Relaxed point defects in Li2Mn3F8 (P4332)

Each is one defect in a periodic cell, named by the atoms that it adds and removes. Nearby atoms may have rearranged, and its site needn't be the most stable one. Unless it was free, the lattice is the bulk crystal's, which may come from another functional.

One Mn vacancy (F64Li16Mn23, net moment 113 μB), relaxed in r2SCAN+U:
103
Lattice="-8.6013 -8.6013 0 0 8.6013 8.6013 -8.6013 0 -8.6013" pbc="T T T"
Li -10.955 -1.993 -6.656
Li -14.774 -6.245 -6.216
Mn -9.463 1.107 -5.744
F -9.794 -0.958 -5.594
F -11.893 -3.064 -5.404
Mn -11.546 -5.111 -5.311
F -7.394 1.102 -5.105
F -13.749 -5.175 -5.012
Mn -13.968 -2.98 -4.966
Li -8.359 4.06 -4.079
Mn -9.731 -1.351 -3.591
F -11.788 -0.992 -3.45
F -9.535 0.865 -3.49
F -11.651 -5.53 -3.265
F -7.559 -0.99 -3.289
F -5.297 1.055 -3.298
F -9.391 -3.335 -3.184
Mn -7.363 0.901 -3.197
F -7.293 2.792 -3.086
F -14.158 -3.45 -2.939
Mn -13.67 -5.504 -2.725
Li -10.487 -6.677 -2.381
Li -10.712 1.938 -2.337
Li -6.688 -2.276 -1.955
Li -15.288 -2.389 -1.927
F -9.879 -1.3 -1.412
Mn -3.5 -1.157 -1.357
Mn -12.149 -1.121 -1.414
F -7.609 0.776 -1.411
F -11.93 0.921 -1.351
F -2.973 0.866 -1.33
F -9.571 -5.547 -1.196
Mn -9.912 -3.519 -1.112
F -11.933 -3.152 -1.033
F -14.182 -1.218 -1.005
F -5.529 -1.243 -0.963
Mn -9.976 4.859 -0.964
F -7.732 -3.482 -0.819
F -10.303 2.889 -0.836
F -4.746 2.97 -0.754
Mn -7.523 -5.727 -0.741
F -7.753 5.219 -0.659
Li -8.753 -0.173 -0.236
Li -4.56 -4.087 0.209
Li -4.334 4.471 0.196
Mn -3.334 1.54 0.571
Mn -11.712 1.564 0.592
F -12.051 -0.823 0.77
F -3.464 -0.822 0.832
F -9.809 -3.056 0.946
F -7.661 -1.155 0.93
F -9.78 0.828 0.916
F -1.19 0.979 0.852
Mn -14.184 -0.723 1.026
F -7.652 7.238 1.032
Mn -5.637 -0.798 1.122
F -9.748 5.431 1.079
F -13.855 1.282 1.154
F -3.116 3.484 1.211
Mn -7.683 5.33 1.233
F -7.411 -5.334 1.288
F -5.266 1.217 1.307
F -12.073 3.465 1.269
F -5.512 5.624 1.268
Mn -7.813 -3.222 1.407
F -5.626 -3.007 1.388
F -7.437 3.545 1.357
Li -10.915 -1.902 1.915
Li -6.293 2.369 2.306
Mn -9.41 1.011 2.931
F -11.582 1.302 2.956
F -2.994 1.363 2.956
F -9.73 -1.076 3.098
F -7.487 5.423 3.123
F -3.259 5.584 3.125
F -5.252 7.728 3.092
F -5.317 -0.965 3.209
F -7.385 1.203 3.288
Mn -2.897 3.548 3.254
F -7.444 -3.354 3.433
F -9.517 3.096 3.376
F -0.864 3.139 3.351
F -5.167 3.545 3.433
Mn -5.315 5.725 3.484
Li -4.131 0.218 4.036
Li -12.691 0.188 4.127
Li -8.358 4.088 4.41
Mn -9.679 -1.502 5.113
F -9.42 0.745 5.14
F -5.238 1.188 5.189
F -3.153 7.537 5.198
F -3.113 3.166 5.285
Mn -7.233 0.726 5.355
F -7.602 -1.3 5.488
F -5.655 5.317 5.469
F -7.314 2.952 5.615
F -0.888 5.072 5.584
Mn -5.135 3.246 5.651
F -1.297 7.146 7.308
F -7.635 0.845 7.467
F -5.474 3.329 7.68
F -3.395 5.399 7.664
Li -0.271 8.349 8.378
